Relaxed point defects in ZnSnSbAs (Cc)

Each is one defect in a periodic cell, named by the atoms that it adds and removes. Nearby atoms may have rearranged, and its site needn't be the most stable one. Unless it was free, the lattice is the bulk crystal's, which may come from another functional.

One interstitial As atom (As13Sb12Sn12Zn12, charge -3), relaxed in r2SCAN+rVV10:
49
Lattice="-4.2725 -8.5743 6.0635 4.2725 -8.5743 -6.0635 8.5898 -4.2871 6.062" pbc="T T T"
Sb 4.224 -9.601 -4.563
Zn 2.112 -9.751 -2.974
Sn 6.536 -9.575 -2.96
Sn 2.338 -5.354 -2.99
As 2.366 -11.759 -1.587
Sb 2.531 -7.686 -1.43
Sb 6.442 -11.864 -1.333
Zn 0.325 -7.389 -0.092
Sn 0.184 -3.361 -0.088
Zn 0.023 -15.979 0.019
Sn 0.266 -11.923 -0.016
Zn 4.198 -11.724 0.01
Sn 8.862 -11.871 0.115
Sn 4.982 -7.487 0.574
Sb 3.671 -5.108 1.303
Sb 0.054 -9.523 1.438
As 0.216 -14.052 1.531
As 8.809 -14.089 1.508
Sb 8.599 -9.403 1.491
As 0.484 -5.484 1.476
Sb 4.267 -13.822 1.597
As 4.472 -9.884 1.572
As 6.966 -6.98 2.524
Sn -1.883 -5.285 2.838
Zn 6.486 -9.996 2.937
Zn 6.322 -18.598 3.1
Zn 2.1 -14.022 3.119
Sn 6.702 -13.957 3.053
Sn 2.328 -9.618 3.066
Zn 2.101 -5.46 3.334
As -2.008 -11.618 4.338
As 6.964 -11.78 4.447
Sb 6.543 -16.345 4.458
Sb -2.166 -7.591 4.489
As 2.434 -15.969 4.569
As 2.309 -7.475 4.635
Sb 2.126 -11.891 4.678
Sb 6.249 -8.068 4.772
Zn 4.472 -15.849 5.933
Sn 4.74 -11.734 5.858
Zn -0.199 -11.528 5.949
Sn 0.127 -7.602 6.123
Zn 4.168 -7.464 6.204
As 4.694 -13.849 7.323
As 0.119 -9.769 7.617
Sb 4.175 -9.64 7.668
Sn 2.214 -12.979 8.232
Zn 6.471 -13.965 8.949
As 2.376 -11.887 10.681

One interstitial As atom (As13Sb12Sn12Zn12, charge +2, atomic moments summing to 0.6 μB), loosely relaxed in r2SCAN+rVV10:
49
Lattice="-4.2725 -8.5743 6.0635 4.2725 -8.5743 -6.0635 8.5898 -4.2871 6.062" pbc="T T T"
Sb 4.237 -9.52 -4.548
Zn 2.128 -9.795 -3.02
Sn 6.532 -9.534 -2.958
Sn 2.373 -5.345 -3.04
As 2.374 -11.699 -1.524
Sb 2.19 -7.662 -1.496
Sb 6.413 -11.853 -1.417
Sn 0.237 -11.893 -0.011
Sn 8.816 -11.89 0.023
Zn 4.248 -11.574 0.045
Sn 4.538 -7.6 -0.007
Zn 0.111 -7.414 0.051
Sn 0.17 -3.324 0.058
As 0.213 -14.059 1.477
As 8.821 -14.055 1.497
Sb 0.003 -9.566 1.529
Sb 8.611 -9.536 1.512
As 0.23 -5.482 1.527
Sb 4.296 -13.707 1.573
As 4.506 -9.701 1.578
Sb 4.294 -5.287 1.599
Zn 6.479 -18.401 3.025
Zn 2.116 -14.232 2.958
Sn 6.704 -13.891 3.021
Zn 6.492 -9.826 3.017
Sn -1.92 -5.272 3.036
Sn 2.338 -9.479 3.064
Zn 2.027 -5.377 3.139
Sn 6.732 -5.411 3.137
Sb 2.421 -12 4.411
As -2.069 -11.713 4.445
Sb 6.48 -16.234 4.524
As 6.879 -11.731 4.478
Sb -2.166 -7.611 4.532
As 2.421 -15.979 4.597
Sb 6.422 -7.754 4.609
As 2.375 -7.339 4.569
Zn 8.569 -20.255 6.046
Sn 4.787 -11.918 6.016
Sn 0.174 -7.402 6.029
Zn 4.385 -15.982 6.063
Zn -0.453 -11.255 6.071
Zn 4.294 -7.38 6.079
As 1.756 -11.92 6.976
As 4.548 -14.067 7.548
Sb 4.337 -9.57 7.533
As 0.151 -9.488 7.652
Zn 6.445 -14.023 9.067
As 2.378 -11.756 10.592

One interstitial As atom (As13Sb12Sn12Zn12, charge -2, atomic moments summing to 0.5 μB), loosely relaxed in r2SCAN+rVV10:
49
Lattice="-4.2725 -8.5743 6.0635 4.2725 -8.5743 -6.0635 8.5898 -4.2871 6.062" pbc="T T T"
Sb 4.237 -9.582 -4.544
Sn 6.578 -9.581 -2.982
Sn 2.319 -5.359 -2.986
Zn 2.138 -9.689 -2.928
As 2.376 -11.717 -1.546
Sb 6.452 -11.913 -1.418
Sb 2.501 -7.628 -1.341
Zn 0.235 -7.405 -0.068
Zn 0.034 -15.972 0.037
Sn 0.257 -11.919 0.004
Zn 4.266 -11.714 0.001
Sn 0.146 -3.369 -0.031
Sn 8.841 -11.909 0.079
Sn 5.041 -7.489 0.559
Sb 3.878 -5.075 1.393
As 8.843 -14.083 1.525
As 0.209 -14.048 1.545
Sb 0.002 -9.535 1.471
Sb 8.603 -9.465 1.466
As 0.238 -5.506 1.524
Sb 4.286 -13.818 1.58
As 4.465 -9.856 1.563
As 7.067 -7.03 2.542
Zn 6.476 -9.99 2.931
Sn 6.71 -13.96 3.037
Sn -1.968 -5.275 2.967
Zn 6.361 -18.546 3.059
Zn 2.117 -14.023 3.094
Sn 2.312 -9.598 3.052
Zn 2.033 -5.486 3.177
As 6.926 -11.786 4.427
As -2.062 -11.641 4.377
Sb 6.56 -16.333 4.454
As 2.454 -15.975 4.54
Sb -2.164 -7.618 4.518
As 6.664 -20.378 4.625
Sb 2.123 -11.886 4.639
As 2.313 -7.44 4.588
Sb 6.262 -8.073 4.771
Sn 4.712 -11.739 5.841
Zn 4.473 -15.921 5.914
Zn -0.198 -11.549 5.92
Sn 0.162 -7.592 6.107
Zn 4.178 -7.408 6.158
As 4.68 -13.885 7.268
As 0.153 -9.775 7.578
Sb 4.204 -9.604 7.608
Sn 2.279 -13.04 8.364
Zn 6.392 -13.994 8.975

One interstitial Sb atom (As12Sb13Sn12Zn12, charge +1), loosely relaxed in r2SCAN+rVV10:
49
Lattice="-4.2725 -8.5743 6.0635 4.2725 -8.5743 -6.0635 8.5898 -4.2871 6.062" pbc="T T T"
Sb 4.314 -9.516 -4.576
Sn 2.431 -5.165 -3.091
Sn 6.676 -9.525 -3.011
Sb 3.157 -7.641 -2.023
Sb 6.48 -11.901 -1.543
As 2.469 -11.812 -1.548
Sn 0.264 -3.25 -0.073
Zn 0.022 -15.95 -0.032
Sn 0.326 -11.945 -0.017
Sn 8.822 -11.827 -0.002
Zn 4.376 -11.685 -0.016
Sn 4.83 -7.515 0.158
As 0.296 -14.066 1.454
As 8.73 -13.987 1.468
Sb 4.312 -13.792 1.536
As 4.555 -9.745 1.474
Sb 0.116 -9.569 1.498
As 0.294 -5.356 1.515
Sb 4.317 -5.156 1.53
Sb 8.574 -9.559 1.618
Zn 10.738 -14.432 2.799
Zn 2.175 -14.089 3.03
Zn 2.22 -5.511 3.046
Sn -1.873 -5.356 3.027
Zn 6.44 -18.273 3.07
Sn 6.64 -13.803 3.111
Zn 6.382 -9.7 3.064
Sn 2.454 -9.55 3.05
Sn 6.643 -5.235 3.106
As -1.889 -11.603 4.443
As 6.684 -20.203 4.548
Sb 1.974 -11.909 4.49
Sb 6.505 -16.162 4.619
As 2.609 -15.954 4.562
As 6.224 -11.61 4.558
Sb -2.091 -7.658 4.556
Sb 6.415 -7.586 4.595
As 2.384 -7.406 4.551
Sb 9.366 -13.013 4.837
Sn 4.2 -11.835 6.137
Zn -0.066 -11.574 6.064
Zn 8.042 -11.233 6.07
Sn 0.247 -7.563 6.086
Zn 4.279 -7.368 6.089
Zn 4.437 -15.986 6.182
As 4.455 -13.992 7.586
As 0.26 -9.712 7.589
Sb 4.305 -9.485 7.637
Zn 6.411 -13.97 9.013

One interstitial Sb atom (As12Sb13Sn12Zn12, charge +3), loosely relaxed in r2SCAN+rVV10:
49
Lattice="-4.2725 -8.5743 6.0635 4.2725 -8.5743 -6.0635 8.5898 -4.2871 6.062" pbc="T T T"
Sb 4.264 -9.529 -4.574
Sn 2.361 -5.323 -3.067
Zn 2.161 -9.79 -3.036
Sn 6.542 -9.614 -2.952
As 2.366 -11.701 -1.552
Sb 2.189 -7.646 -1.539
Sb 6.371 -11.923 -1.42
Zn 0.015 -15.947 -0.007
Sn 0.271 -11.887 0.009
Sn 8.758 -11.852 0.028
Zn 4.213 -11.625 0.043
Sn 4.521 -7.594 -0.026
Zn 0.113 -7.414 0.01
Sn 0.238 -3.333 0.044
As 0.225 -14.044 1.488
As 8.858 -14.031 1.475
Sb 4.288 -13.782 1.547
As 4.467 -9.714 1.526
Sb -0.037 -9.547 1.497
Sb 8.605 -9.487 1.497
As 0.248 -5.5 1.505
Sb 4.211 -5.267 1.562
Zn 6.451 -9.821 2.937
Zn 2.13 -14.171 2.993
Sn 6.712 -13.896 2.956
Sn 2.317 -9.477 3.015
Zn 2.042 -5.446 3.125
Sn -1.857 -5.309 3.073
Zn 6.377 -18.175 3.217
Sn 6.588 -5.517 3.252
Sb 2.268 -11.908 4.448
As -2.035 -11.692 4.4
As 6.921 -11.719 4.379
As 2.398 -16.001 4.545
Sb -2.143 -7.653 4.552
As 2.38 -7.38 4.561
Sb 6.452 -16.08 4.658
Sb 6.43 -7.872 4.679
Sn 4.812 -11.85 5.869
Zn -0.227 -11.605 5.939
Sn 0.221 -7.501 6.032
Zn 4.265 -15.894 6.096
Zn 4.277 -7.343 6.068
Sb 2.141 -11.691 7.434
As 4.408 -13.946 7.555
As 0.151 -9.668 7.573
Sb 4.386 -9.538 7.557
Zn 6.385 -14.004 9.022
As 2.358 -11.767 10.63

One interstitial Sb atom (As12Sb13Sn12Zn12, charge -1), loosely relaxed in r2SCAN+rVV10:
49
Lattice="-4.2725 -8.5743 6.0635 4.2725 -8.5743 -6.0635 8.5898 -4.2871 6.062" pbc="T T T"
Sb 4.152 -9.578 -4.58
Sn 6.538 -9.665 -3.15
Sn 2.333 -5.282 -3.036
Sb 6.372 -11.928 -1.52
As 2.339 -11.654 -1.503
Sb 2.221 -7.594 -1.464
Sn 0.21 -11.833 0.032
Zn 4.291 -11.556 0.006
Zn 0.047 -7.425 0
Sn 0.128 -3.337 -0.022
Zn -0.037 -15.942 0.068
Sn 8.675 -11.77 0.092
Sn 4.622 -7.479 0.093
As 0.218 -14.002 1.528
As 8.766 -13.99 1.482
Sb 4.266 -13.729 1.52
As 4.491 -9.67 1.52
Sb 8.61 -9.346 1.461
As 0.013 -5.48 1.514
Sb 0.137 -9.514 1.615
Sb 3.867 -5.179 1.648
Zn 6.468 -9.6 2.895
Zn 2.166 -14.113 3.042
Sn 6.657 -13.794 2.989
Zn 10.647 -14.014 3.07
Zn -2.082 -9.732 3.091
Zn 1.805 -5.578 3.145
Sn -2.089 -5.227 3.06
Sn 2.447 -9.794 3.22
Sn 6.088 -5.244 3.431
Sb 6.686 -16.314 4.239
As 6.924 -11.547 4.288
As 2.398 -16.134 4.377
As -1.968 -11.694 4.527
Sb -2.217 -7.586 4.574
As 2.287 -7.484 4.551
As 6.556 -20.18 4.674
Sb 6.264 -7.719 4.701
Sb 2.246 -12.255 4.923
Zn 4.557 -16.133 5.639
Sn 4.875 -11.743 5.877
Zn -0.073 -11.705 6.083
Sn 0.164 -7.534 6.086
Zn 4.123 -7.389 6.176
As 5.471 -14.026 6.964
Sb 2.888 -14.377 7.08
As 0.139 -9.749 7.49
Sb 4.19 -9.609 7.564
Zn 2.046 -9.995 8.957

One interstitial Sb atom (As12Sb13Sn12Zn12, charge -3), loosely relaxed in r2SCAN+rVV10:
49
Lattice="-4.2725 -8.5743 6.0635 4.2725 -8.5743 -6.0635 8.5898 -4.2871 6.062" pbc="T T T"
Sb 4.39 -9.531 -4.515
Zn 2.224 -9.848 -3.017
Sn 6.753 -9.567 -2.97
Sn 2.356 -5.305 -3.005
Sb 2.125 -7.668 -1.513
Sb 6.503 -11.858 -1.37
As 2.441 -11.658 -1.369
As 10.687 -11.791 -1.29
Sn 0.189 -11.88 0.007
Sn 4.513 -7.554 -0.027
Sn 0.273 -3.308 0.009
Zn 4.36 -11.642 0.125
Sn 8.733 -11.854 0.448
Sb 8.688 -9.128 1.428
As 8.917 -14.283 1.46
As 0.208 -14.059 1.471
Sb 4.42 -13.851 1.536
As 4.535 -9.663 1.537
Sb -0.082 -9.484 1.453
As 0.262 -5.437 1.534
Sb 4.364 -5.265 1.596
Zn 2.156 -13.911 2.914
Zn 6.58 -9.656 2.906
Sn 2.306 -9.396 2.932
Sn 6.83 -14.036 3.027
Sn -1.916 -5.133 3.037
Zn -2.02 -10.036 3.112
Zn 2.188 -5.369 3.072
Sn 6.644 -5.384 3.236
Zn 6.298 -18.403 3.34
Sb -2.497 -7.671 4.176
As 6.836 -11.678 4.255
As 2.324 -15.855 4.445
Sb 2.124 -11.726 4.389
As 2.222 -7.328 4.529
As -1.718 -11.835 4.716
Sb 6.404 -7.776 4.703
Sb 6.284 -16.213 4.782
Sn 4.62 -12.517 5.366
Zn 4.2 -15.036 5.749
Zn 4.169 -7.515 5.902
Zn 8.49 -20.262 6.035
Zn 8.534 -11.6 6.016
Sn -0.039 -7.594 5.965
Zn 0.231 -11.678 6.223
As 0.339 -9.685 7.619
Sb 4.074 -11.825 7.952
Sb 4.156 -9.015 7.971
As 4.488 -15.012 8.121

One interstitial Sb atom (As12Sb13Sn12Zn12, charge +2, atomic moments summing to 0.5 μB), loosely relaxed in r2SCAN+rVV10:
49
Lattice="-4.2725 -8.5743 6.0635 4.2725 -8.5743 -6.0635 8.5898 -4.2871 6.062" pbc="T T T"
Sb 4.393 -9.536 -4.636
Sn 2.366 -5.171 -3.103
Sn 6.7 -9.534 -3.021
Sb 2.934 -7.654 -1.923
Sb 6.475 -11.895 -1.544
As 2.434 -11.702 -1.517
Sn 0.292 -3.283 -0.085
Sn 0.264 -11.96 0.017
Sn 8.829 -11.835 -0.024
Zn 4.378 -11.645 -0.019
Sn 4.794 -7.532 0.133
As 0.249 -14.092 1.497
As 8.749 -13.981 1.466
Sb 4.255 -13.787 1.479
As 4.564 -9.741 1.494
Sb 8.565 -9.532 1.54
Sb 4.313 -5.169 1.513
Sb 0.046 -9.593 1.617
As 0.287 -5.343 1.565
Zn 10.824 -14.36 2.714
Zn 2.159 -14.062 3.026
Sn 6.592 -13.815 3.02
Zn 6.433 -9.658 3.047
Zn 6.44 -18.284 3.057
Sn 2.47 -9.524 3.061
Zn 2.237 -5.502 3.054
Sn -1.893 -5.281 3.056
Sn 6.644 -5.225 3.075
As 6.69 -20.208 4.534
As 2.549 -15.947 4.527
Sb 2.08 -11.892 4.505
As -1.842 -11.628 4.462
As 6.387 -11.609 4.518
Sb 6.478 -16.147 4.576
Sb -2.082 -7.613 4.563
Sb 6.448 -7.565 4.584
As 2.421 -7.386 4.56
Sb 9.222 -13.243 4.862
Zn 8.615 -20.237 6.021
Zn 4.4 -15.953 6.119
Sn 4.332 -11.823 6.13
Zn 0.013 -11.592 6.06
Sn 0.272 -7.572 6.068
Zn 4.32 -7.373 6.095
Zn 8.046 -11.363 6.282
As 4.462 -13.998 7.567
As 0.276 -9.713 7.573
Sb 4.315 -9.48 7.637
Zn 6.329 -13.981 9.091

One interstitial Sb atom (As12Sb13Sn12Zn12, charge -2, atomic moments summing to 0.5 μB), loosely relaxed in r2SCAN+rVV10:
49
Lattice="-4.2725 -8.5743 6.0635 4.2725 -8.5743 -6.0635 8.5898 -4.2871 6.062" pbc="T T T"
Sb 4.338 -9.533 -4.489
Zn 2.169 -9.832 -3.004
Sn 6.709 -9.547 -2.967
Sn 2.302 -5.282 -3.013
Sb 2.066 -7.643 -1.515
Sb 6.509 -11.857 -1.393
As 10.789 -11.805 -1.384
As 2.419 -11.628 -1.359
Sn 0.169 -11.863 0.013
Sn 4.468 -7.538 -0.041
Sn 0.236 -3.309 0.045
Zn 4.368 -11.61 0.095
Sn 8.791 -11.804 0.337
As 8.905 -14.193 1.434
Sb 8.648 -9.114 1.408
As 0.153 -14.048 1.467
As 4.518 -9.646 1.523
Sb -0.12 -9.471 1.467
Sb 4.375 -13.802 1.551
As 0.212 -5.443 1.561
Sb 4.365 -5.257 1.597
Zn 2.086 -13.939 2.915
Zn 6.566 -9.699 2.885
Sn 2.289 -9.417 2.914
Sn 6.816 -13.981 2.987
Zn 2.165 -5.363 3.05
Sn -1.905 -5.154 3.136
Zn 6.401 -18.445 3.196
Zn -2.039 -9.958 3.186
Sn 6.622 -5.474 3.26
As 6.748 -11.68 4.291
Sb 2.055 -11.741 4.37
As 2.304 -15.857 4.459
Sb -2.226 -7.651 4.48
As 2.271 -7.332 4.504
Sb 6.35 -16.229 4.64
As -1.781 -11.828 4.727
Sb 6.4 -7.844 4.718
Sn 4.52 -12.595 5.344
Zn 4.26 -15.16 5.737
Zn 4.199 -7.402 5.927
Zn 8.477 -11.59 6.028
Zn 8.528 -20.276 6.061
Sn 0.147 -7.564 6.07
Zn 0.169 -11.681 6.197
As 0.302 -9.709 7.619
Sb 4.26 -9.104 7.864
Sb 4.295 -11.912 7.986
As 4.498 -14.971 8.133

One interstitial Zn atom (As12Sb12Sn12Zn13, charge +2), relaxed in r2SCAN+rVV10:
49
Lattice="-4.2725 -8.5743 6.0635 4.2725 -8.5743 -6.0635 8.5898 -4.2871 6.062" pbc="T T T"
Sb 4.31 -9.497 -4.547
Zn 2.161 -9.674 -3.04
Sn 6.672 -9.552 -3.027
Sn 2.37 -5.186 -3.032
Sb 6.437 -11.908 -1.532
As 2.379 -11.575 -1.52
Sb 2.146 -7.539 -1.54
Zn -0.011 -15.92 0.033
Sn 8.747 -11.913 0.047
Sn 0.243 -11.841 0.006
Zn 4.308 -11.672 -0.018
Sn 4.505 -7.623 -0.033
Zn 0.026 -7.352 -0.018
Sn 0.247 -3.263 0.01
Sb 4.237 -5.262 1.442
As 8.822 -14.075 1.514
As 0.218 -13.99 1.503
Sb 4.298 -13.826 1.492
As 4.513 -9.763 1.483
Sb -0.003 -9.478 1.495
Sb 8.595 -9.549 1.526
As 0.273 -5.436 1.473
Zn 6.441 -18.369 3.047
Zn 2.161 -14.07 3
Sn 6.663 -13.89 2.998
Zn 6.431 -9.82 2.987
Zn -2.117 -9.657 3.037
Sn 2.372 -9.566 2.99
Zn 2.166 -5.471 3.023
Sn 6.515 -5.395 3.019
Sn -1.793 -5.141 3.049
Sb 6.495 -16.214 4.538
As 2.381 -15.965 4.523
Sb 2.121 -11.905 4.493
As 6.726 -11.731 4.475
As -1.926 -11.595 4.521
As 2.4 -7.416 4.493
Sb 6.473 -7.721 4.569
Sb -2.039 -7.451 4.652
Sn 4.536 -11.929 5.887
Zn 4.327 -16.07 5.985
Zn 0.007 -11.668 6.024
Zn 4.311 -7.338 6.002
Sn 0.375 -7.635 6.134
As 4.489 -14.047 7.548
As 0.268 -9.805 7.574
Sb 4.41 -9.616 7.565
Zn 4.464 -11.939 8.992
As 2.364 -11.76 10.594

One interstitial Sn atom (As12Sb12Sn13Zn12, charge +4), relaxed in r2SCAN+rVV10:
49
Lattice="-4.2725 -8.5743 6.0635 4.2725 -8.5743 -6.0635 8.5898 -4.2871 6.062" pbc="T T T"
Sb 4.222 -9.491 -4.593
Sn 2.357 -5.333 -3.056
Sn 6.501 -9.55 -2.97
As 2.369 -11.695 -1.575
Sb 6.35 -11.883 -1.463
Sb 2.239 -7.665 -1.537
Sn 0.296 -11.886 -0.006
Sn 8.711 -11.813 0.011
Zn 4.218 -11.549 0.004
Sn 4.554 -7.529 -0.013
Zn 0.153 -7.419 0.015
Sn 0.255 -3.32 0.071
As 8.848 -14.001 1.428
As 0.21 -14.044 1.462
Sb 4.265 -13.684 1.543
As 4.464 -9.67 1.509
Sb -0.021 -9.552 1.485
Sb 8.602 -9.456 1.502
As 0.235 -5.498 1.494
Sb 4.238 -5.238 1.628
Sn 6.7 -13.911 2.919
Zn 6.434 -9.85 2.908
Zn 2.076 -14.181 2.983
Zn 10.705 -14.088 3
Sn 2.322 -9.479 3.015
Sn -1.877 -5.297 3.049
Zn 2.03 -5.416 3.1
Zn 6.218 -18.225 3.196
Sn 6.603 -5.497 3.239
As 6.99 -11.743 4.347
Sb 2.382 -11.926 4.432
As -1.989 -11.71 4.434
Sb -2.163 -7.637 4.524
As 2.337 -7.348 4.53
Sb 6.488 -16.116 4.617
As 2.427 -15.962 4.564
Sb 6.472 -7.892 4.676
Sn 4.888 -11.863 5.835
Zn 8.573 -20.216 5.998
Sn 0.165 -7.437 6.038
Zn 4.234 -7.313 6.028
Zn 4.321 -15.856 6.092
Zn -0.264 -11.58 6.069
Sn 2.21 -11.665 7.416
Sb 4.418 -9.524 7.455
As 4.45 -13.913 7.575
As 0.09 -9.6 7.558
Zn 6.444 -14.033 9.042
As 2.313 -11.747 10.612

One interstitial Sn atom (As12Sb12Sn13Zn12, charge +2), loosely relaxed in r2SCAN+rVV10:
49
Lattice="-4.2725 -8.5743 6.0635 4.2725 -8.5743 -6.0635 8.5898 -4.2871 6.062" pbc="T T T"
Sb 4.256 -9.532 -4.574
Sn 2.353 -5.304 -3.064
Zn 2.153 -9.785 -3.036
Sn 6.557 -9.59 -2.98
Sb 6.389 -11.913 -1.455
As 2.374 -11.694 -1.54
Sb 2.181 -7.636 -1.541
Sn 0.263 -11.881 0.006
Sn 8.755 -11.857 0.026
Zn 4.248 -11.635 0.031
Sn 4.52 -7.594 -0.028
Zn 0.099 -7.404 0.009
Sn 0.22 -3.342 0.048
As 0.217 -14.042 1.485
As 8.841 -14.031 1.481
Sb 4.289 -13.792 1.526
As 4.49 -9.719 1.511
Sb -0.024 -9.54 1.501
Sb 8.6 -9.487 1.489
As 0.26 -5.501 1.521
Sb 4.225 -5.29 1.562
Zn 6.46 -9.811 2.949
Zn 2.137 -14.128 2.989
Sn 6.697 -13.878 2.963
Sn 2.34 -9.494 3.001
Zn 2.087 -5.468 3.114
Sn -1.859 -5.289 3.057
Zn 6.384 -18.177 3.199
Sn 6.617 -5.521 3.232
Sb 2.211 -11.895 4.437
As -2.031 -11.695 4.439
As 6.882 -11.711 4.403
As 2.39 -15.982 4.532
Sb -2.155 -7.634 4.542
Sb 6.448 -16.077 4.644
As 2.367 -7.4 4.565
Sb 6.411 -7.861 4.685
Sn 4.753 -11.848 5.879
Zn -0.18 -11.631 5.948
Zn 8.584 -20.238 6.048
Sn 0.204 -7.53 6.038
Zn 4.269 -15.898 6.082
Zn 4.262 -7.356 6.083
Sn 2.17 -11.723 7.479
As 4.455 -13.974 7.556
As 0.149 -9.675 7.578
Sb 4.371 -9.522 7.591
Zn 6.409 -14.02 9.043
As 2.343 -11.757 10.626

One interstitial Sn atom (As12Sb12Sn13Zn12, charge +1, atomic moments summing to 0.5 μB), loosely relaxed in r2SCAN+rVV10:
49
Lattice="-4.2725 -8.5743 6.0635 4.2725 -8.5743 -6.0635 8.5898 -4.2871 6.062" pbc="T T T"
Sb 4.262 -9.534 -4.559
Sn 2.343 -5.302 -3.064
Zn 2.144 -9.792 -3.042
Sn 6.576 -9.582 -2.985
Sb 6.402 -11.905 -1.456
As 2.38 -11.696 -1.539
Sb 2.169 -7.645 -1.544
Zn 0.003 -15.952 0.006
Sn 0.258 -11.881 0.002
Sn 8.767 -11.844 0.047
Zn 4.257 -11.63 0.029
Sn 4.52 -7.6 -0.025
Zn 0.11 -7.401 0.028
Sn 0.198 -3.341 0.037
As 0.221 -14.038 1.496
As 8.837 -14.037 1.474
Sb 4.29 -13.767 1.538
As 4.482 -9.727 1.516
Sb -0.025 -9.543 1.514
Sb 8.593 -9.457 1.482
As 0.268 -5.489 1.527
Sb 4.255 -5.285 1.556
Zn 6.459 -9.802 2.934
Zn 2.14 -14.123 3.002
Sn 6.708 -13.867 2.97
Sn 2.338 -9.514 3.032
Sn -1.878 -5.281 3.033
Zn 2.107 -5.453 3.1
Zn 6.396 -18.216 3.187
Sn 6.626 -5.54 3.279
As 6.986 -11.687 4.349
As -2.041 -11.686 4.437
As 2.398 -15.986 4.531
Sb 2.168 -11.915 4.474
Sb -2.17 -7.623 4.523
As 6.633 -20.332 4.597
Sb 6.454 -16.096 4.618
As 2.345 -7.383 4.555
Sb 6.374 -7.9 4.714
Sn 4.803 -11.876 5.824
Zn -0.195 -11.618 5.96
Sn 0.18 -7.503 6.042
Zn 4.282 -15.88 6.071
Zn 4.219 -7.366 6.097
Sn 2.173 -11.763 7.473
As 4.423 -13.965 7.551
As 0.159 -9.66 7.569
Sb 4.354 -9.542 7.569
Zn 6.377 -14.02 9.026

Sb in place of one Zn atom (As12Sb13Sn12Zn11, charge +3), relaxed in r2SCAN+rVV10:
48
Lattice="-4.2725 -8.5743 6.0635 4.2725 -8.5743 -6.0635 8.5898 -4.2871 6.062" pbc="T T T"
Sb 4.281 -9.689 -4.398
Sn 6.741 -9.539 -2.975
Sn 2.267 -5.318 -2.973
Sb 6.42 -11.91 -1.522
As 2.377 -11.677 -1.532
Sb 2.118 -7.63 -1.433
Sn 0.189 -11.792 -0.069
Sn 0.202 -3.359 -0.076
Sb 0.045 -15.982 -0.016
Zn 4.3 -11.64 0
Sn 4.51 -7.593 0.03
Sn 8.712 -11.872 0.095
As 8.761 -14.053 1.516
Sb 4.301 -13.785 1.501
As 4.512 -9.75 1.508
Sb 0.02 -9.498 1.528
Sb 8.547 -9.501 1.538
As 0.23 -5.444 1.514
Sb 4.277 -5.241 1.527
As 0.235 -13.892 1.601
Zn 6.486 -18.273 2.997
Sn 6.637 -13.842 3.049
Zn 6.413 -9.791 3.04
Sn 2.388 -9.562 3.031
Zn 2.15 -5.472 3.032
Sn 6.667 -5.364 2.983
Sn -1.944 -5.194 2.961
Zn 2.246 -14.079 3.066
Zn 10.607 -14.009 3.093
Sb -1.929 -7.655 4.391
Sb 6.4 -16.19 4.548
Sb 2.12 -11.905 4.531
As -1.895 -11.709 4.54
As 6.646 -11.694 4.533
As 2.375 -7.395 4.508
As 2.368 -15.972 4.564
Sb 6.396 -7.646 4.555
Sn 4.499 -11.896 6.022
Zn 4.292 -15.954 6.07
Zn 0.019 -11.697 6.071
Zn 8.532 -11.643 6.079
Sn 0.324 -7.584 6.137
Zn 4.272 -7.37 6.06
As 4.525 -14.032 7.538
Sb 4.297 -9.544 7.522
As 0.264 -9.779 7.563
Zn 6.433 -14.179 9.021
As 2.237 -11.713 10.519

Sb in place of one Zn atom (As12Sb13Sn12Zn11, charge +1), relaxed in r2SCAN+rVV10:
48
Lattice="-4.2725 -8.5743 6.0635 4.2725 -8.5743 -6.0635 8.5898 -4.2871 6.062" pbc="T T T"
Sb 4.342 -9.8 -4.423
Sn 6.725 -9.592 -2.978
Sn 2.365 -5.251 -3.005
Sb 6.411 -11.932 -1.497
As 2.366 -11.654 -1.493
Sb 2.109 -7.613 -1.523
Sn 8.756 -11.908 0.023
Sn 0.21 -11.74 -0.001
Zn 4.286 -11.641 0.014
Sn 4.468 -7.615 -0.018
Sn 0.204 -3.43 -0.023
As 8.818 -14.063 1.506
Sb 4.319 -13.792 1.518
As 4.511 -9.741 1.513
Sb 8.607 -9.537 1.508
As 0.204 -5.523 1.547
Sb 4.232 -5.267 1.467
Sb -0.023 -9.441 1.555
As 0.346 -13.705 1.686
Sn 6.602 -5.38 2.931
Zn 6.451 -18.283 2.967
Sn 6.679 -13.861 3.032
Zn 6.454 -9.775 3.014
Sn 2.364 -9.552 3.032
Zn 2.143 -5.491 3.037
Sn -1.951 -5.209 3.043
Zn 2.285 -14.031 3.139
Zn 10.696 -14.04 3.056
Sb -2.026 -7.66 4.427
As 2.359 -16 4.549
As 6.655 -11.696 4.513
As 2.374 -7.402 4.537
Sb 6.444 -16.202 4.554
Sb 2.154 -11.872 4.581
As -1.93 -11.688 4.559
Sb 6.417 -7.649 4.553
Zn 4.296 -15.977 6.042
Sb 8.507 -20.21 6.147
Sn 4.527 -11.865 6.053
Zn 0.003 -11.668 6.066
Zn 8.548 -11.655 6.05
Sn 0.25 -7.57 6.091
Zn 4.285 -7.384 6.059
As 4.495 -14.046 7.515
As 0.246 -9.744 7.544
Sb 4.316 -9.528 7.565
Zn 6.383 -14.161 9.034
As 2.183 -11.754 10.381
